Relaxed surfaces of Te6Ge2Ba3 (R-3c)

Miller indices refer to the conventional cell with roughly a = 13.5 Å, c = 16.2 Å. A slab's termination, or an adsorbate's site, needn't be the most stable one. Unless it was free, the lattice is the bulk crystal's, which may come from another functional.

A (0001) slab (12 Ba, 8 Ge and 24 Te atoms), relaxed in r2SCAN:
44
Lattice="13.2936 0 0 6.6468 11.5126 0 0 0 25.3574" pbc="T T F"
Te 10.854 0.523 7.88
Te 1.673 1.851 7.88
Te 7.414 9.138 7.88
Ge 0 0 8.555
Ba 12.031 3.827 8.606
Ba 17.258 8.506 8.606
Ba 10.592 10.693 8.606
Te 14.879 5.812 8.819
Te 10.888 7.234 8.819
Te 14.114 9.98 8.819
Ge 13.294 7.675 9.749
Te 5.758 1.512 10.803
Te 9.105 4.23 10.803
Te 5.078 5.77 10.803
Ge 0 0 10.998
Ba 9.187 0.67 11.168
Ba 2.633 3.221 11.168
Ba 8.12 7.622 11.168
Ge 6.647 3.838 11.459
Te 12.51 2.34 11.759
Te 18.306 9.664 11.759
Te 9.065 11.021 11.759
Te 14.077 5.335 13.598
Te 10.876 8.167 13.598
Te 14.928 9.523 13.598
Ge 6.647 3.838 13.898
Ba 5.174 0.053 14.189
Ba 10.661 4.454 14.189
Ba 4.106 7.005 14.189
Ge 13.294 7.675 14.36
Te 8.216 1.905 14.555
Te 4.189 3.445 14.555
Te 7.536 6.163 14.555
Ge 0 0 15.608
Te 2.406 0.442 16.539
Te 11.708 1.863 16.539
Te 5.826 9.208 16.539
Ba 14.557 3.848 16.751
Ge 13.294 7.675 16.803
Ba 9.348 8.495 16.751
Ba 15.976 10.682 16.751
Te 11.621 5.824 17.477
Te 15.734 7.152 17.477
Te 12.527 10.05 17.477

A (01-15) slab (24 Ba, 16 Ge and 48 Te atoms), relaxed in r2SCAN with the first 44 atoms held:
88
Lattice="13.2936 0 0 6.6468 20.0455 0 0 0 30.6419" pbc="T T F"
Te 9.1 0.638 12.326
Ba 10.689 8.485 12.537
Te 7.485 6.757 12.613
Ge 6.647 9.196 12.561
Te 11.679 19.293 12.747
Ba 14.732 17.316 12.898
Te 11.679 15.338 13.049
Ge 13.294 5.39 13.235
Te 14.132 7.829 13.183
Ba 4.042 6.101 13.258
Te 15.747 13.948 13.469
Te 10.84 5.151 13.992
Ba 9.251 12.998 14.203
Ge 13.294 13.708 14.227
Te 12.455 11.27 14.279
Te 1.615 3.761 14.413
Ba 11.856 1.783 14.564
Te 8.262 19.851 14.715
Te 5.808 12.341 14.849
Ge 6.647 9.903 14.9
Ba 15.898 10.614 14.924
Te 17.487 18.46 15.135
Te 9.1 9.664 15.658
Te 7.485 15.783 15.944
Ba 10.689 17.51 15.869
Ge 6.647 18.221 15.893
Te 5.032 8.274 16.078
Ba 8.085 6.296 16.229
Te 5.032 4.318 16.38
Te 14.132 16.854 16.514
Ge 13.294 14.416 16.566
Ba 17.336 15.127 16.59
Te 9.1 2.928 16.801
Te 10.84 14.177 17.324
Ba 2.604 1.978 17.535
Te 5.808 0.25 17.61
Ge 6.647 2.688 17.558
Te 14.909 12.786 17.744
Ba 11.856 10.809 17.895
Te 14.909 8.831 18.046
Te 12.455 1.321 18.18
Ge 6.647 18.929 18.232
Ba 15.898 19.639 18.256
Te 10.84 7.44 18.467
Te 8.26 1.923 8.063
Ba 5.199 3.419 8.346
Te 4.097 0.347 8.46
Ge 6.609 0.191 9.175
Te 14.064 17.82 9.165
Ge 6.66 16.267 9.358
Ba 17.287 19.313 9.459
Te 11.698 6.551 9.619
Ba 14.799 8.153 9.937
Te 7.387 18.881 9.879
Te 2.471 4.981 10.007
Ba 10.469 17.256 10.156
Te 17.451 16.082 10.448
Te 12.44 2.38 10.744
Ge 13.224 4.816 10.844
Ba 9.281 3.922 11.016
Te 8.269 14.818 11.032
Te 8.242 10.773 11.291
Ba 5.428 13.062 11.443
Ge 6.638 0.842 11.529
Ba 2.44 1.41 11.63
Te 4.183 9.536 11.645
Te 5.805 3.303 11.653
Te 13.998 4.711 18.972
Te 9.081 18.657 19.011
Ge 13.308 7.144 19.238
Ba 7.924 15.391 19.4
Te 18.293 17.281 19.397
Ba 3.921 6.256 19.453
Te 7.429 5.782 19.818
Ge 6.641 3.236 19.946
Te 4.973 13.34 19.852
Ba 10.636 4.179 19.988
Te 9.025 12.027 20.21
Ge 6.597 11.51 20.294
Te 4.203 3.069 20.651
Ba 15.779 10.732 20.821
Te 8.423 1.733 21.026
Te 5.778 9.357 21.186
Ba 9.332 8.541 21.374
Te 12.407 10.301 21.446
Ge 13.262 7.804 21.599
Te 15.686 7.714 22.405
Te 11.517 6.324 22.756
